Relaxed structures from a DFT study of gaseous TaBr2; name: tantalum dibromide

They can include metastable forms and fragments. An ion may have rearranged or come apart. Learned potentials proposed many of the starting structures.

The neutral form of TaBr2 (2 Br and 1 Ta atoms, quartet), relaxed in ωB97X-D3(BJ):
3
pbc="F F F"
Ta 0 0 0
Br 2.294 -0.155 0.801
Br -2.294 0.155 -0.801

The cation of TaBr2 (2 Br and 1 Ta atoms, charge +1, triplet), relaxed in ωB97X-D3(BJ):
3
pbc="F F F"
Ta 0.236 0.445 -0.577
Br 1.793 -0.347 0.974
Br -2.029 -0.097 -0.397

The anion of TaBr2 (2 Br and 1 Ta atoms, charge -1, triplet), relaxed in ωB97X-D3(BJ):
3
pbc="F F F"
Ta 0 -0.007 -0.002
Br 2.335 -0.145 0.852
Br -2.335 0.151 -0.85
